Relaxed structures from a DFT study of an adlayer of SiF on Ir(111)

They can include metastable forms and reference structures, such as a clean host or a free molecule. Learned potentials proposed many of the starting structures, and made any amorphous part.

A slab (F12Ir96Si12), relaxed in rev-vdW-DF2 with the first 64 atoms held:
120
Lattice="10.9144 0 0 -5.4572 9.4522 0 0 0 27.5" pbc="T T F"
Ir 1.364 0.788 6
Ir 4.093 0.788 6
Ir 6.822 0.788 6
Ir 9.55 0.788 6
Ir 0 3.151 6
Ir 2.729 3.151 6
Ir 5.457 3.151 6
Ir 8.186 3.151 6
Ir -1.364 5.514 6
Ir 1.364 5.514 6
Ir 4.093 5.514 6
Ir 6.822 5.514 6
Ir -2.729 7.877 6
Ir 0 7.877 6
Ir 2.729 7.877 6
Ir 5.457 7.877 6
Ir 0 0 8.228
Ir 2.729 0 8.228
Ir 5.457 0 8.228
Ir 8.186 0 8.228
Ir -1.364 2.363 8.228
Ir 1.364 2.363 8.228
Ir 4.093 2.363 8.228
Ir 6.822 2.363 8.228
Ir -2.729 4.726 8.228
Ir 0 4.726 8.228
Ir 2.729 4.726 8.228
Ir 5.457 4.726 8.228
Ir -4.093 7.089 8.228
Ir -1.364 7.089 8.228
Ir 1.364 7.089 8.228
Ir 4.093 7.089 8.228
Ir 0 1.575 10.456
Ir 2.729 1.575 10.456
Ir 5.457 1.575 10.456
Ir 8.186 1.575 10.456
Ir -1.364 3.938 10.456
Ir 1.364 3.938 10.456
Ir 4.093 3.938 10.456
Ir 6.822 3.938 10.456
Ir -2.729 6.301 10.456
Ir 0 6.301 10.456
Ir 2.729 6.301 10.456
Ir 5.457 6.301 10.456
Ir -4.093 8.665 10.456
Ir -1.364 8.665 10.456
Ir 1.364 8.665 10.456
Ir 4.093 8.665 10.456
Ir 1.364 0.788 12.684
Ir 4.093 0.788 12.684
Ir 6.822 0.788 12.684
Ir 9.55 0.788 12.684
Ir 0 3.151 12.684
Ir 2.729 3.151 12.684
Ir 5.457 3.151 12.684
Ir 8.186 3.151 12.684
Ir -1.364 5.514 12.684
Ir 1.364 5.514 12.684
Ir 4.093 5.514 12.684
Ir 6.822 5.514 12.684
Ir -2.729 7.877 12.684
Ir 0 7.877 12.684
Ir 2.729 7.877 12.684
Ir 5.457 7.877 12.684
Ir 0.003 0.021 14.89
Ir 2.731 0.004 14.871
Ir 5.462 0.003 14.94
Ir 8.18 0.007 14.898
Ir -1.352 2.37 14.921
Ir 1.353 2.37 14.915
Ir 4.093 2.361 14.913
Ir 6.827 2.352 14.899
Ir -2.707 4.716 14.891
Ir 0.002 4.707 14.91
Ir 2.715 4.716 14.878
Ir 5.46 4.713 14.859
Ir -1.356 7.084 14.868
Ir 1.365 7.09 14.909
Ir 4.088 7.096 14.857
Ir 6.821 7.087 14.853
Ir 5.497 6.309 17.04
Ir 6.822 3.971 17.146
Ir -2.729 6.341 17.132
Ir -4.045 8.612 17.134
Ir 4.129 8.621 17.147
Ir 2.756 1.538 17.154
Ir 8.179 1.558 17.169
Ir 4.139 3.965 17.162
Ir 0.002 6.315 17.151
Ir 2.782 6.304 17.152
Ir -1.384 8.632 17.22
Ir 0.011 1.483 17.4
Ir 1.404 3.943 17.388
Ir -1.419 3.966 17.407
Ir 5.456 1.599 17.475
Ir 1.396 8.629 17.477
Si 5.476 3.441 18.942
Si 2.973 4.855 18.907
Si 2.996 7.72 18.942
Si 3.876 0.678 18.963
Si 6.99 0.871 19.033
Si 1.525 2.238 18.957
Si 9.422 2.269 18.969
Si -0.009 4.903 18.961
Si 7.841 4.931 18.996
Si -0.187 7.714 18.963
Si 5.476 9.027 18.988
Si -3.984 7.13 19.129
F -2.997 7.714 20.328
F 1.554 2.301 20.549
F 5.432 3.45 20.538
F 8.139 4.559 20.54
F 2.988 4.862 20.503
F 2.983 7.685 20.539
F 5.309 9.45 20.538
F 3.878 0.76 20.556
F 6.99 0.873 20.628
F 9.463 2.284 20.559
F 0.066 4.893 20.552
F -0.122 7.681 20.556

A slab (F12Ir96Si12), relaxed in rev-vdW-DF2 with the first 64 atoms held:
120
Lattice="10.9144 0 0 -5.4572 9.4522 0 0 0 27.5" pbc="T T F"
Ir 1.364 0.788 6
Ir 4.093 0.788 6
Ir 6.822 0.788 6
Ir 9.55 0.788 6
Ir 0 3.151 6
Ir 2.729 3.151 6
Ir 5.457 3.151 6
Ir 8.186 3.151 6
Ir -1.364 5.514 6
Ir 1.364 5.514 6
Ir 4.093 5.514 6
Ir 6.822 5.514 6
Ir -2.729 7.877 6
Ir 0 7.877 6
Ir 2.729 7.877 6
Ir 5.457 7.877 6
Ir 0 0 8.228
Ir 2.729 0 8.228
Ir 5.457 0 8.228
Ir 8.186 0 8.228
Ir -1.364 2.363 8.228
Ir 1.364 2.363 8.228
Ir 4.093 2.363 8.228
Ir 6.822 2.363 8.228
Ir -2.729 4.726 8.228
Ir 0 4.726 8.228
Ir 2.729 4.726 8.228
Ir 5.457 4.726 8.228
Ir -4.093 7.089 8.228
Ir -1.364 7.089 8.228
Ir 1.364 7.089 8.228
Ir 4.093 7.089 8.228
Ir 0 1.575 10.456
Ir 2.729 1.575 10.456
Ir 5.457 1.575 10.456
Ir 8.186 1.575 10.456
Ir -1.364 3.938 10.456
Ir 1.364 3.938 10.456
Ir 4.093 3.938 10.456
Ir 6.822 3.938 10.456
Ir -2.729 6.301 10.456
Ir 0 6.301 10.456
Ir 2.729 6.301 10.456
Ir 5.457 6.301 10.456
Ir -4.093 8.665 10.456
Ir -1.364 8.665 10.456
Ir 1.364 8.665 10.456
Ir 4.093 8.665 10.456
Ir 1.364 0.788 12.684
Ir 4.093 0.788 12.684
Ir 6.822 0.788 12.684
Ir 9.55 0.788 12.684
Ir 0 3.151 12.684
Ir 2.729 3.151 12.684
Ir 5.457 3.151 12.684
Ir 8.186 3.151 12.684
Ir -1.364 5.514 12.684
Ir 1.364 5.514 12.684
Ir 4.093 5.514 12.684
Ir 6.822 5.514 12.684
Ir -2.729 7.877 12.684
Ir 0 7.877 12.684
Ir 2.729 7.877 12.684
Ir 5.457 7.877 12.684
Ir 0.004 0.017 14.897
Ir 2.737 0.004 14.871
Ir 5.461 0 14.921
Ir 8.183 0.002 14.868
Ir -1.352 2.372 14.915
Ir 1.356 2.369 14.916
Ir 4.094 2.356 14.909
Ir 6.826 2.353 14.909
Ir -2.718 4.724 14.89
Ir 0 4.709 14.902
Ir 2.722 4.721 14.893
Ir 5.46 4.709 14.86
Ir -4.09 7.088 14.87
Ir -1.374 7.075 14.899
Ir 1.383 7.078 14.898
Ir 4.097 7.088 14.868
Ir 0.02 6.336 17.134
Ir 5.477 6.285 17.119
Ir -4.053 8.656 17.121
Ir 4.082 8.658 17.113
Ir 2.783 1.532 17.164
Ir 8.165 1.535 17.161
Ir 4.143 3.94 17.163
Ir 6.815 3.941 17.157
Ir -2.742 6.346 17.219
Ir 2.778 6.349 17.213
Ir 1.424 3.958 17.342
Ir -1.374 8.616 17.253
Ir 1.404 8.619 17.264
Ir 0.015 1.526 17.379
Ir -1.382 3.954 17.353
Ir 5.473 1.566 17.505
Si 1.557 2.28 18.934
Si 9.39 2.275 18.939
Si 5.481 3.381 18.948
Si 2.955 4.83 18.916
Si 7.999 4.827 18.92
Si 0.023 4.924 18.919
Si 0.011 7.763 18.93
Si 3.894 0.642 18.984
Si 7.053 0.647 18.987
Si 4.186 7.221 18.998
Si 6.748 7.213 19
Si 5.471 9.233 18.992
F 0.018 0.246 20.543
F 1.567 2.375 20.522
F 9.385 2.37 20.526
F 5.476 3.44 20.543
F 2.928 4.7 20.51
F 8.031 4.694 20.514
F 0.027 4.886 20.511
F -3.486 7.33 20.47
F 3.49 7.35 20.461
F 0.005 7.657 20.524
F 3.788 0.662 20.577
F 7.149 0.669 20.581

A slab (F14Ir96Si14), relaxed in rev-vdW-DF2 with the first 64 atoms held:
124
Lattice="10.9144 0 0 -5.4572 9.4522 0 0 0 27.5" pbc="T T F"
Ir 1.364 0.788 6
Ir 4.093 0.788 6
Ir 6.822 0.788 6
Ir 9.55 0.788 6
Ir 0 3.151 6
Ir 2.729 3.151 6
Ir 5.457 3.151 6
Ir 8.186 3.151 6
Ir -1.364 5.514 6
Ir 1.364 5.514 6
Ir 4.093 5.514 6
Ir 6.822 5.514 6
Ir -2.729 7.877 6
Ir 0 7.877 6
Ir 2.729 7.877 6
Ir 5.457 7.877 6
Ir 0 0 8.228
Ir 2.729 0 8.228
Ir 5.457 0 8.228
Ir 8.186 0 8.228
Ir -1.364 2.363 8.228
Ir 1.364 2.363 8.228
Ir 4.093 2.363 8.228
Ir 6.822 2.363 8.228
Ir -2.729 4.726 8.228
Ir 0 4.726 8.228
Ir 2.729 4.726 8.228
Ir 5.457 4.726 8.228
Ir -4.093 7.089 8.228
Ir -1.364 7.089 8.228
Ir 1.364 7.089 8.228
Ir 4.093 7.089 8.228
Ir 0 1.575 10.456
Ir 2.729 1.575 10.456
Ir 5.457 1.575 10.456
Ir 8.186 1.575 10.456
Ir -1.364 3.938 10.456
Ir 1.364 3.938 10.456
Ir 4.093 3.938 10.456
Ir 6.822 3.938 10.456
Ir -2.729 6.301 10.456
Ir 0 6.301 10.456
Ir 2.729 6.301 10.456
Ir 5.457 6.301 10.456
Ir -4.093 8.665 10.456
Ir -1.364 8.665 10.456
Ir 1.364 8.665 10.456
Ir 4.093 8.665 10.456
Ir 1.364 0.788 12.684
Ir 4.093 0.788 12.684
Ir 6.822 0.788 12.684
Ir 9.55 0.788 12.684
Ir 0 3.151 12.684
Ir 2.729 3.151 12.684
Ir 5.457 3.151 12.684
Ir 8.186 3.151 12.684
Ir -1.364 5.514 12.684
Ir 1.364 5.514 12.684
Ir 4.093 5.514 12.684
Ir 6.822 5.514 12.684
Ir -2.729 7.877 12.684
Ir 0 7.877 12.684
Ir 2.729 7.877 12.684
Ir 5.457 7.877 12.684
Ir -1.36 2.378 14.887
Ir 1.372 2.366 14.865
Ir 4.097 2.354 14.879
Ir 6.819 2.364 14.862
Ir -2.716 4.734 14.916
Ir -0.01 4.731 14.916
Ir 2.726 4.727 14.88
Ir 5.467 4.727 14.879
Ir -4.08 7.099 14.92
Ir -1.364 7.089 14.94
Ir 1.355 7.095 14.916
Ir 4.094 7.08 14.865
Ir -5.448 9.447 14.886
Ir -2.731 9.437 14.92
Ir -0.001 9.437 14.916
Ir 2.717 9.44 14.888
Ir 0.031 1.573 17.088
Ir 8.188 1.574 17.08
Ir 4.111 8.638 17.088
Ir 2.755 1.646 17.16
Ir 5.465 1.641 17.167
Ir 1.443 3.901 17.169
Ir 4.109 3.929 17.208
Ir 6.769 3.898 17.167
Ir 5.409 6.243 17.16
Ir 2.8 6.252 17.169
Ir -2.759 6.264 17.321
Ir 0.056 6.269 17.311
Ir -1.347 8.709 17.321
Ir -1.351 3.87 17.4
Ir -4.121 8.681 17.401
Ir 1.43 8.687 17.4
Si 2.72 0.244 18.943
Si 5.496 0.238 18.947
Si 0.211 4.579 18.945
Si 7.999 4.573 18.947
Si 1.597 6.979 18.945
Si 6.605 6.974 18.943
Si -1.352 7.082 18.94
Si 8.394 0.102 19.01
Si 10.742 0.1 19.009
Si 9.566 2.132 19.009
Si 2.497 3.003 19.119
Si 5.718 3 19.122
Si 4.105 5.788 19.119
F 1.397 2.363 20.198
F 6.823 2.362 20.199
F 4.109 7.061 20.198
F 2.814 0.124 20.527
F 5.41 0.119 20.531
Si 4.107 3.931 20.478
F 0.159 4.712 20.529
F 8.06 4.708 20.531
F 1.457 6.958 20.529
F 6.757 6.953 20.527
F -1.35 7.081 20.526
F -1.345 2.582 20.555
F -5.241 9.327 20.556
F 2.548 9.325 20.556
F 4.104 3.935 22.084

A slab (F14Ir96Si14), relaxed in rev-vdW-DF2 with the first 64 atoms held:
124
Lattice="10.9144 0 0 -5.4572 9.4522 0 0 0 27.5" pbc="T T F"
Ir 1.364 0.788 6
Ir 4.093 0.788 6
Ir 6.822 0.788 6
Ir 9.55 0.788 6
Ir 0 3.151 6
Ir 2.729 3.151 6
Ir 5.457 3.151 6
Ir 8.186 3.151 6
Ir -1.364 5.514 6
Ir 1.364 5.514 6
Ir 4.093 5.514 6
Ir 6.822 5.514 6
Ir -2.729 7.877 6
Ir 0 7.877 6
Ir 2.729 7.877 6
Ir 5.457 7.877 6
Ir 0 0 8.228
Ir 2.729 0 8.228
Ir 5.457 0 8.228
Ir 8.186 0 8.228
Ir -1.364 2.363 8.228
Ir 1.364 2.363 8.228
Ir 4.093 2.363 8.228
Ir 6.822 2.363 8.228
Ir -2.729 4.726 8.228
Ir 0 4.726 8.228
Ir 2.729 4.726 8.228
Ir 5.457 4.726 8.228
Ir -4.093 7.089 8.228
Ir -1.364 7.089 8.228
Ir 1.364 7.089 8.228
Ir 4.093 7.089 8.228
Ir 0 1.575 10.456
Ir 2.729 1.575 10.456
Ir 5.457 1.575 10.456
Ir 8.186 1.575 10.456
Ir -1.364 3.938 10.456
Ir 1.364 3.938 10.456
Ir 4.093 3.938 10.456
Ir 6.822 3.938 10.456
Ir -2.729 6.301 10.456
Ir 0 6.301 10.456
Ir 2.729 6.301 10.456
Ir 5.457 6.301 10.456
Ir -4.093 8.665 10.456
Ir -1.364 8.665 10.456
Ir 1.364 8.665 10.456
Ir 4.093 8.665 10.456
Ir 1.364 0.788 12.684
Ir 4.093 0.788 12.684
Ir 6.822 0.788 12.684
Ir 9.55 0.788 12.684
Ir 0 3.151 12.684
Ir 2.729 3.151 12.684
Ir 5.457 3.151 12.684
Ir 8.186 3.151 12.684
Ir -1.364 5.514 12.684
Ir 1.364 5.514 12.684
Ir 4.093 5.514 12.684
Ir 6.822 5.514 12.684
Ir -2.729 7.877 12.684
Ir 0 7.877 12.684
Ir 2.729 7.877 12.684
Ir 5.457 7.877 12.684
Ir 6.845 2.349 14.804
Ir -1.331 2.358 14.877
Ir 1.364 2.354 14.889
Ir 4.076 2.366 14.887
Ir -2.725 4.74 14.885
Ir -0.012 4.716 14.901
Ir 2.751 4.713 14.911
Ir 5.446 4.739 14.887
Ir -1.373 7.093 14.88
Ir 1.367 7.104 14.901
Ir 4.101 7.093 14.889
Ir -0.01 9.441 14.885
Ir 2.75 9.425 14.877
Ir -4.094 7.102 14.956
Ir -5.447 9.446 14.957
Ir -2.741 9.446 14.956
Ir 5.502 1.613 17.006
Ir 8.166 1.587 17.036
Ir 6.811 3.88 17.006
Ir -1.405 3.924 17.206
Ir 1.379 3.969 17.157
Ir 0.039 6.278 17.157
Ir 2.709 6.272 17.157
Ir 1.356 8.706 17.207
Ir 2.779 1.622 17.278
Ir -2.704 6.226 17.305
Ir 5.441 6.234 17.278
Ir -1.288 8.678 17.304
Ir -0.026 1.607 17.366
Ir -4.034 8.63 17.447
Ir 4.052 8.671 17.365
Ir 4.173 3.891 17.491
Si 1.387 2.59 18.928
Si 1.371 5.509 18.884
Si -1.175 6.978 18.913
Si 3.906 6.958 18.927
Si 10.905 0.005 19.027
Si 7.899 0.264 19.017
Si 9.181 2.479 19.017
Si 2.95 0.143 19.054
Si 5.526 0.256 19.122
Si 7.995 4.534 19.122
Si 6.807 6.825 19.054
Si 4.436 2.299 19.232
Si 5.681 4.462 19.232
Si 6.841 2.35 20.16
F -1.142 2.29 20.51
F 1.307 2.682 20.504
F -2.149 4.825 20.537
F 1.334 5.531 20.472
F -1.286 7.041 20.487
F 3.788 6.979 20.504
F 0.206 8.894 20.536
F 2.905 9.296 20.509
F -4.102 7.123 20.622
F -5.414 9.427 20.607
F -2.764 9.44 20.622
F 3.752 2.631 20.669
F 5.052 4.885 20.67
F 6.899 2.316 21.76

A slab (F14Ir96Si14), relaxed in rev-vdW-DF2 with the first 64 atoms held:
124
Lattice="10.9144 0 0 -5.4572 9.4522 0 0 0 27.5" pbc="T T F"
Ir 1.364 0.788 6
Ir 4.093 0.788 6
Ir 6.822 0.788 6
Ir 9.55 0.788 6
Ir 0 3.151 6
Ir 2.729 3.151 6
Ir 5.457 3.151 6
Ir 8.186 3.151 6
Ir -1.364 5.514 6
Ir 1.364 5.514 6
Ir 4.093 5.514 6
Ir 6.822 5.514 6
Ir -2.729 7.877 6
Ir 0 7.877 6
Ir 2.729 7.877 6
Ir 5.457 7.877 6
Ir 0 0 8.228
Ir 2.729 0 8.228
Ir 5.457 0 8.228
Ir 8.186 0 8.228
Ir -1.364 2.363 8.228
Ir 1.364 2.363 8.228
Ir 4.093 2.363 8.228
Ir 6.822 2.363 8.228
Ir -2.729 4.726 8.228
Ir 0 4.726 8.228
Ir 2.729 4.726 8.228
Ir 5.457 4.726 8.228
Ir -4.093 7.089 8.228
Ir -1.364 7.089 8.228
Ir 1.364 7.089 8.228
Ir 4.093 7.089 8.228
Ir 0 1.575 10.456
Ir 2.729 1.575 10.456
Ir 5.457 1.575 10.456
Ir 8.186 1.575 10.456
Ir -1.364 3.938 10.456
Ir 1.364 3.938 10.456
Ir 4.093 3.938 10.456
Ir 6.822 3.938 10.456
Ir -2.729 6.301 10.456
Ir 0 6.301 10.456
Ir 2.729 6.301 10.456
Ir 5.457 6.301 10.456
Ir -4.093 8.665 10.456
Ir -1.364 8.665 10.456
Ir 1.364 8.665 10.456
Ir 4.093 8.665 10.456
Ir 1.364 0.788 12.684
Ir 4.093 0.788 12.684
Ir 6.822 0.788 12.684
Ir 9.55 0.788 12.684
Ir 0 3.151 12.684
Ir 2.729 3.151 12.684
Ir 5.457 3.151 12.684
Ir 8.186 3.151 12.684
Ir -1.364 5.514 12.684
Ir 1.364 5.514 12.684
Ir 4.093 5.514 12.684
Ir 6.822 5.514 12.684
Ir -2.729 7.877 12.684
Ir 0 7.877 12.684
Ir 2.729 7.877 12.684
Ir 5.457 7.877 12.684
Ir 0.011 9.451 14.832
Ir -0.002 0.007 14.91
Ir 2.702 0.01 14.907
Ir 8.201 0.006 14.922
Ir 1.356 2.349 14.935
Ir 9.543 2.337 14.92
Ir 4.084 2.36 14.882
Ir 6.824 2.369 14.911
Ir 0.012 4.739 14.853
Ir 2.73 4.726 14.876
Ir 5.466 4.742 14.909
Ir 8.185 4.714 14.897
Ir -1.38 7.091 14.879
Ir 1.36 7.073 14.877
Ir 4.111 7.092 14.897
Ir 6.811 7.075 14.962
Ir -1.318 3.941 17
Ir -1.32 8.704 17.041
Ir 5.467 1.558 17.068
Ir 4.099 3.953 17.088
Ir 1.339 8.652 17.059
Ir 1.377 3.963 17.209
Ir 2.712 6.293 17.163
Ir 4.044 8.659 17.176
Ir -2.649 6.269 17.301
Ir 0.002 6.334 17.259
Ir -4.045 8.693 17.291
Ir 2.761 1.592 17.404
Ir 6.885 3.928 17.383
Ir 8.127 1.51 17.504
Ir -0.037 1.662 17.532
Ir 5.506 6.313 17.455
Si 1.368 5.553 18.9
Si 3.87 7.104 18.936
Si 4.228 2.443 19.027
Si -2.328 4.51 19.031
Si 5.311 4.619 19.029
Si -1.214 7.377 19.005
Si 5.336 9.338 18.955
Si 1.466 2.695 19.126
Si -3.719 7.248 19.111
Si 6.625 2.396 19.176
Si -2.425 9.426 19.178
Si 1.485 9.443 19.19
Si 9.439 2.4 19.274
F 2.869 3.082 20.187
F 2.086 0.589 20.432
Si 5.029 0.683 20.413
F 2.375 8.859 20.408
F 0.552 2.947 20.456
F -2.312 5.202 20.497
F 1.456 5.522 20.485
F 3.805 6.851 20.502
F -0.535 7.236 20.477
F 5.244 9.092 20.521
F 5.335 4.843 20.616
F 6.747 7.009 20.625
F 9.343 1.672 20.705
F 7.001 2.759 20.732
F 5.058 0.709 22.009

A slab (F14Ir96Si14), relaxed in rev-vdW-DF2 with the first 64 atoms held:
124
Lattice="10.9144 0 0 -5.4572 9.4522 0 0 0 27.5" pbc="T T F"
Ir 1.364 0.788 6
Ir 4.093 0.788 6
Ir 6.822 0.788 6
Ir 9.55 0.788 6
Ir 0 3.151 6
Ir 2.729 3.151 6
Ir 5.457 3.151 6
Ir 8.186 3.151 6
Ir -1.364 5.514 6
Ir 1.364 5.514 6
Ir 4.093 5.514 6
Ir 6.822 5.514 6
Ir -2.729 7.877 6
Ir 0 7.877 6
Ir 2.729 7.877 6
Ir 5.457 7.877 6
Ir 0 0 8.228
Ir 2.729 0 8.228
Ir 5.457 0 8.228
Ir 8.186 0 8.228
Ir -1.364 2.363 8.228
Ir 1.364 2.363 8.228
Ir 4.093 2.363 8.228
Ir 6.822 2.363 8.228
Ir -2.729 4.726 8.228
Ir 0 4.726 8.228
Ir 2.729 4.726 8.228
Ir 5.457 4.726 8.228
Ir -4.093 7.089 8.228
Ir -1.364 7.089 8.228
Ir 1.364 7.089 8.228
Ir 4.093 7.089 8.228
Ir 0 1.575 10.456
Ir 2.729 1.575 10.456
Ir 5.457 1.575 10.456
Ir 8.186 1.575 10.456
Ir -1.364 3.938 10.456
Ir 1.364 3.938 10.456
Ir 4.093 3.938 10.456
Ir 6.822 3.938 10.456
Ir -2.729 6.301 10.456
Ir 0 6.301 10.456
Ir 2.729 6.301 10.456
Ir 5.457 6.301 10.456
Ir -4.093 8.665 10.456
Ir -1.364 8.665 10.456
Ir 1.364 8.665 10.456
Ir 4.093 8.665 10.456
Ir 1.364 0.788 12.684
Ir 4.093 0.788 12.684
Ir 6.822 0.788 12.684
Ir 9.55 0.788 12.684
Ir 0 3.151 12.684
Ir 2.729 3.151 12.684
Ir 5.457 3.151 12.684
Ir 8.186 3.151 12.684
Ir -1.364 5.514 12.684
Ir 1.364 5.514 12.684
Ir 4.093 5.514 12.684
Ir 6.822 5.514 12.684
Ir -2.729 7.877 12.684
Ir 0 7.877 12.684
Ir 2.729 7.877 12.684
Ir 5.457 7.877 12.684
Ir 8.181 0.005 14.876
Ir 1.351 2.361 14.891
Ir 4.1 2.36 14.883
Ir 6.829 2.376 14.923
Ir 9.528 2.365 14.917
Ir -2.732 4.735 14.93
Ir -0.004 4.734 14.926
Ir 2.733 4.719 14.894
Ir 5.475 4.745 14.92
Ir -4.091 7.092 14.937
Ir -1.374 7.077 14.904
Ir 1.36 7.062 14.913
Ir 4.114 7.092 14.876
Ir -5.429 9.449 14.881
Ir -2.742 9.432 14.889
Ir 0.017 9.446 14.851
Ir 4.072 8.716 16.998
Ir -0.001 1.522 17.076
Ir 2.707 1.489 17.095
Ir 5.452 1.538 17.089
Ir 4.056 3.878 17.135
Ir 2.788 6.272 17.128
Ir -1.263 8.7 17.067
Ir 1.382 8.68 17.128
Ir -1.311 3.847 17.171
Ir 1.44 3.815 17.292
Ir 6.802 3.926 17.325
Ir -2.743 6.473 17.309
Ir 5.481 6.496 17.343
Ir 0.062 6.261 17.419
Ir 8.189 1.542 17.492
Si -2.612 4.756 18.861
Si 5.284 4.807 18.866
Si -1.316 7.339 18.932
Si -4.103 7.683 18.859
Si 3.575 0.44 19.039
Si 0.058 4.435 18.961
Si 1.603 7.077 18.995
Si 3.972 7.437 18.98
Ir 1.222 0.478 19.121
Si 6.513 2.355 19.125
Si 2.906 3.399 19.165
Si 2.445 9.332 19.248
Si 9.846 1.164 19.293
Si 4.508 2.049 20.346
F 2.674 4.562 20.302
F -3.983 7.006 20.335
F -2.518 4.926 20.436
F 6.836 0.175 20.479
F -1.047 2.256 20.507
F 7.388 2.68 20.467
F 0.095 4.503 20.542
F 5.387 4.839 20.462
F 4.355 7.229 20.535
F -1.276 7.395 20.53
F 1.279 6.84 20.551
Si 1.109 0.366 21.347
F 4.529 1.936 21.945
F 1.542 1.607 22.243
F -4.904 8.773 22.395

A slab (F14Ir96Si14), relaxed in rev-vdW-DF2 with the first 64 atoms held:
124
Lattice="10.9144 0 0 -5.4572 9.4522 0 0 0 27.5" pbc="T T F"
Ir 1.364 0.788 6
Ir 4.093 0.788 6
Ir 6.822 0.788 6
Ir 9.55 0.788 6
Ir 0 3.151 6
Ir 2.729 3.151 6
Ir 5.457 3.151 6
Ir 8.186 3.151 6
Ir -1.364 5.514 6
Ir 1.364 5.514 6
Ir 4.093 5.514 6
Ir 6.822 5.514 6
Ir -2.729 7.877 6
Ir 0 7.877 6
Ir 2.729 7.877 6
Ir 5.457 7.877 6
Ir 0 0 8.228
Ir 2.729 0 8.228
Ir 5.457 0 8.228
Ir 8.186 0 8.228
Ir -1.364 2.363 8.228
Ir 1.364 2.363 8.228
Ir 4.093 2.363 8.228
Ir 6.822 2.363 8.228
Ir -2.729 4.726 8.228
Ir 0 4.726 8.228
Ir 2.729 4.726 8.228
Ir 5.457 4.726 8.228
Ir -4.093 7.089 8.228
Ir -1.364 7.089 8.228
Ir 1.364 7.089 8.228
Ir 4.093 7.089 8.228
Ir 0 1.575 10.456
Ir 2.729 1.575 10.456
Ir 5.457 1.575 10.456
Ir 8.186 1.575 10.456
Ir -1.364 3.938 10.456
Ir 1.364 3.938 10.456
Ir 4.093 3.938 10.456
Ir 6.822 3.938 10.456
Ir -2.729 6.301 10.456
Ir 0 6.301 10.456
Ir 2.729 6.301 10.456
Ir 5.457 6.301 10.456
Ir -4.093 8.665 10.456
Ir -1.364 8.665 10.456
Ir 1.364 8.665 10.456
Ir 4.093 8.665 10.456
Ir 1.364 0.788 12.684
Ir 4.093 0.788 12.684
Ir 6.822 0.788 12.684
Ir 9.55 0.788 12.684
Ir 0 3.151 12.684
Ir 2.729 3.151 12.684
Ir 5.457 3.151 12.684
Ir 8.186 3.151 12.684
Ir -1.364 5.514 12.684
Ir 1.364 5.514 12.684
Ir 4.093 5.514 12.684
Ir 6.822 5.514 12.684
Ir -2.729 7.877 12.684
Ir 0 7.877 12.684
Ir 2.729 7.877 12.684
Ir 5.457 7.877 12.684
Ir 2.737 0.008 14.836
Ir 5.466 4.734 14.836
Ir 0.005 0.007 14.915
Ir 5.475 0.012 14.911
Ir -1.352 2.349 14.931
Ir 6.81 2.35 14.911
Ir 1.342 2.361 14.9
Ir 4.101 2.354 14.89
Ir -2.711 4.738 14.911
Ir 0 4.713 14.883
Ir 2.733 4.733 14.915
Ir -4.085 7.08 14.891
Ir -1.375 7.076 14.911
Ir 1.377 7.075 14.931
Ir 4.071 7.087 14.9
Ir 2.728 9.439 14.883
Ir 2.731 1.517 17.101
Ir 8.172 1.609 17.15
Ir 4.159 3.942 17.06
Ir 6.798 3.991 17.093
Ir 5.459 6.243 17.101
Ir -0.013 6.335 17.149
Ir -4.027 8.668 17.06
Ir -1.388 8.717 17.093
Ir 1.454 3.886 17.222
Ir 4.182 8.612 17.223
Ir -1.38 3.93 17.311
Ir 1.348 8.656 17.311
Ir 5.46 1.636 17.523
Ir -2.725 6.362 17.524
Ir -0.005 1.523 17.565
Ir 2.723 6.249 17.565
Si 8.292 0.04 18.843
Si 0.107 4.767 18.843
Si 3.872 2.236 19.105
Si 1.546 2.337 19.061
Si 9.244 2.428 19.135
Si 3.046 4.41 19.091
Si 8.121 4.649 19.124
Si 6.601 6.962 19.106
Si 4.275 7.063 19.062
Si 1.057 7.154 19.135
Si -5.14 9.136 19.091
Si -0.066 9.376 19.123
Si 6.741 2.8 19.171
Si -1.445 7.526 19.172
F 8.471 0.011 20.428
F 3.814 1.23 20.415
F 0.285 4.737 20.427
F 6.543 5.956 20.416
F 5.794 3.076 20.489
F -2.392 7.802 20.49
F 0.29 0.071 20.649
F 6.04 0.321 20.557
F 1.311 2.35 20.645
F 3.02 4.798 20.649
F -2.145 5.047 20.558
F 4.039 7.077 20.645
F -1.253 2.374 20.678
F 1.475 7.101 20.679
